Relaxed crystal structures

CuGaCr4Se8 (F-43m), relaxed in r2SCAN:
{"group": "F-43m", "cell": {"a": 10.495}, "sites": [["Cu", "4a", 0, 0, 0], ["Ga", "4c", 0.25, 0.25, 0.25], ["Cr", "16e", 0.629, 0.629, 0.629], ["Se", "16e", 0.3839, 0.3839, 0.3839], ["Se", "16e", 0.8672, 0.8672, 0.8672]]}

Cu2Cr3TiS8 (R-3m), relaxed in r2SCAN:
{"group": "R-3m", "cell": {"a": 7.054, "c": 16.823}, "sites": [["Cu", "6c", 0, 0, 0.3755], ["Cr", "9d", 0.5, 0, 0.5], ["Ti", "3a", 0, 0, 0], ["S", "6c", 0, 0, 0.2418], ["S", "18h", 0.159, 0.841, 0.0864]]}

CuCrZrSe4 (Imma), relaxed in r2SCAN:
{"group": "Imma", "cell": {"a": 7.565, "b": 7.607, "c": 10.658}, "sites": [["Cu", "4e", 0, 0.25, 0.6206], ["Cr", "4a", 0, 0, 0], ["Zr", "4c", 0.25, 0.25, 0.25], ["Se", "8h", 0, -0.0004, 0.7577], ["Se", "8i", 0.2306, 0.25, 0.9985]]}

CuCrZrSe4 (P4122), relaxed in r2SCAN:
{"group": "P4_122", "cell": {"a": 7.564, "c": 10.697}, "sites": [["Cr", "4a", 0, 0.2481, 0], ["Zr", "4b", 0.5, 0.2432, 0], ["Cu", "4c", 0.2414, 0.2414, 0.375], ["Se", "8d", 0.9918, 0.2375, 0.2389], ["Se", "8d", 0.5087, 0.2416, 0.2514]]}

CuCr2S4 (Fd-3m), relaxed in r2SCAN:
{"group": "Fd-3m", "origin": 2, "cell": {"a": 9.837}, "sites": [["Cu", "8a", 0.125, 0.125, 0.125], ["Cr", "16d", 0.5, 0.5, 0.5], ["S", "32e", 0.2573, 0.2573, 0.2573]]}

CuCrRhSe4 (Imma), relaxed in r2SCAN:
{"group": "Imma", "cell": {"a": 7.188, "b": 7.431, "c": 10.303}, "sites": [["Cu", "4e", 0, 0.25, 0.6294], ["Cr", "4c", 0.25, 0.25, 0.25], ["Rh", "4a", 0, 0, 0], ["Se", "8h", 0, 0.0143, 0.2424], ["Se", "8i", 0.2324, 0.25, 0.0059]]}
